Relaxed surfaces of Pd3Be2Li3 (P4mm)

Miller indices refer to the conventional cell with roughly a = 2.9 Å, c = 12.0 Å. A slab's termination, or an adsorbate's site, needn't be the most stable one. Unless it was free, the lattice is the bulk crystal's, which may come from another functional.

A (001) slab (2 Be, 3 Li and 3 Pd atoms), relaxed in RPBE with the first 5 atoms held:
8
Lattice="2.9565 0 0 0 2.9565 0 0 0 24.4275" pbc="T T F"
Li 1.478 1.478 5.88
Pd 0 0 7.59
Be 1.478 1.478 8.757
Be 0 0 10.012
Pd 1.478 1.478 11.15
Li 0 0 12.891
Pd 1.478 1.478 14.503
Li 0 0 16.047

A (001) slab with H added as an adsorbate (8 Be, 1 H, 12 Li and 12 Pd atoms), relaxed in RPBE with the first 20 atoms held:
33
Lattice="5.913 0 0 0 5.913 0 0 0 24.4275" pbc="T T F"
Li 0 0 5.881
Li 2.956 0 5.881
Li 0 2.956 5.881
Li 2.956 2.956 5.881
Pd 1.478 1.478 7.424
Pd 4.435 1.478 7.424
Pd 1.478 4.435 7.424
Pd 4.435 4.435 7.424
Li 0 0 9.037
Li 2.956 0 9.037
Li 0 2.956 9.037
Li 2.956 2.956 9.037
Pd 1.478 1.478 10.777
Pd 4.435 1.478 10.777
Pd 1.478 4.435 10.777
Pd 4.435 4.435 10.777
Be 0 0 11.916
Be 2.956 0 11.916
Be 0 2.956 11.916
Be 2.956 2.956 11.916
Be 1.462 1.463 13.159
Be 4.451 1.463 13.159
Be 1.462 4.451 13.159
Be 4.451 4.451 13.159
Pd 2.956 0.001 14.29
Pd 0 2.957 14.29
Pd 0 0.001 14.431
Pd 2.956 2.957 14.359
Li 1.456 1.456 16.042
Li 4.457 1.456 16.042
Li 1.456 4.458 16.042
Li 4.457 4.458 16.042
H 0 0 16.278

A (001) slab with H added as an adsorbate (8 Be, 1 H, 12 Li and 12 Pd atoms), relaxed in RPBE with the first 20 atoms held:
33
Lattice="5.913 0 0 0 5.913 0 0 0 24.4275" pbc="T T F"
Li 1.478 1.478 5.88
Li 4.435 1.478 5.88
Li 1.478 4.435 5.88
Li 4.435 4.435 5.88
Pd 0 0 7.59
Pd 2.956 0 7.59
Pd 0 2.956 7.59
Pd 2.956 2.956 7.59
Be 1.478 1.478 8.757
Be 4.435 1.478 8.757
Be 1.478 4.435 8.757
Be 4.435 4.435 8.757
Be 0 0 10.012
Be 2.956 0 10.012
Be 0 2.956 10.012
Be 2.956 2.956 10.012
Pd 1.478 1.478 11.15
Pd 4.435 1.478 11.15
Pd 1.478 4.435 11.15
Pd 4.435 4.435 11.15
Li 0.003 0.003 12.872
Li 2.954 0.003 12.872
Li 0.003 2.954 12.872
Li 2.954 2.954 12.872
Pd 4.435 1.478 14.442
Pd 1.478 4.435 14.442
Pd 1.478 1.478 14.526
Pd 4.435 4.435 14.489
Li 0.02 0.02 16.02
Li 2.937 0.02 16.02
Li 0.02 2.937 16.02
Li 2.937 2.937 16.02
H 1.478 1.478 16.299

A (001) slab with S added as an adsorbate (8 Be, 12 Li, 12 Pd and 1 S atoms), relaxed in RPBE with the first 20 atoms held:
33
Lattice="5.913 0 0 0 5.913 0 0 0 24.4275" pbc="T T F"
Li 0 0 5.881
Li 2.956 0 5.881
Li 0 2.956 5.881
Li 2.956 2.956 5.881
Pd 1.478 1.478 7.424
Pd 4.435 1.478 7.424
Pd 1.478 4.435 7.424
Pd 4.435 4.435 7.424
Li 0 0 9.037
Li 2.956 0 9.037
Li 0 2.956 9.037
Li 2.956 2.956 9.037
Pd 1.478 1.478 10.777
Pd 4.435 1.478 10.777
Pd 1.478 4.435 10.777
Pd 4.435 4.435 10.777
Be 0 0 11.916
Be 2.956 0 11.916
Be 0 2.956 11.916
Be 2.956 2.956 11.916
Be 1.456 1.456 13.168
Be 4.457 1.456 13.168
Be 1.456 4.457 13.168
Be 4.457 4.457 13.168
Pd 2.956 0 14.261
Pd 0 2.956 14.261
Pd 0 0 14.387
Pd 2.956 2.956 14.353
Li 1.466 1.466 16.146
Li 4.447 1.466 16.146
Li 1.466 4.447 16.146
Li 4.447 4.447 16.146
S 0 0 17.13

A (001) slab with S added as an adsorbate (8 Be, 12 Li, 12 Pd and 1 S atoms), relaxed in RPBE with the first 20 atoms held:
33
Lattice="5.913 0 0 0 5.913 0 0 0 24.4275" pbc="T T F"
Li 1.478 1.478 5.88
Li 4.435 1.478 5.88
Li 1.478 4.435 5.88
Li 4.435 4.435 5.88
Pd 0 0 7.59
Pd 2.956 0 7.59
Pd 0 2.956 7.59
Pd 2.956 2.956 7.59
Be 1.478 1.478 8.757
Be 4.435 1.478 8.757
Be 1.478 4.435 8.757
Be 4.435 4.435 8.757
Be 0 0 10.012
Be 2.956 0 10.012
Be 0 2.956 10.012
Be 2.956 2.956 10.012
Pd 1.478 1.478 11.15
Pd 4.435 1.478 11.15
Pd 1.478 4.435 11.15
Pd 4.435 4.435 11.15
Li 2.968 2.968 12.883
Li 5.901 2.968 12.883
Li 2.968 5.901 12.883
Li 5.901 5.901 12.883
Pd 4.435 1.478 14.412
Pd 1.478 4.435 14.412
Pd 1.478 1.478 14.506
Pd 4.435 4.435 14.492
Li 2.97 2.97 16.144
Li 5.899 2.97 16.144
Li 2.97 5.899 16.144
Li 5.899 5.899 16.144
S 4.435 4.435 17.151
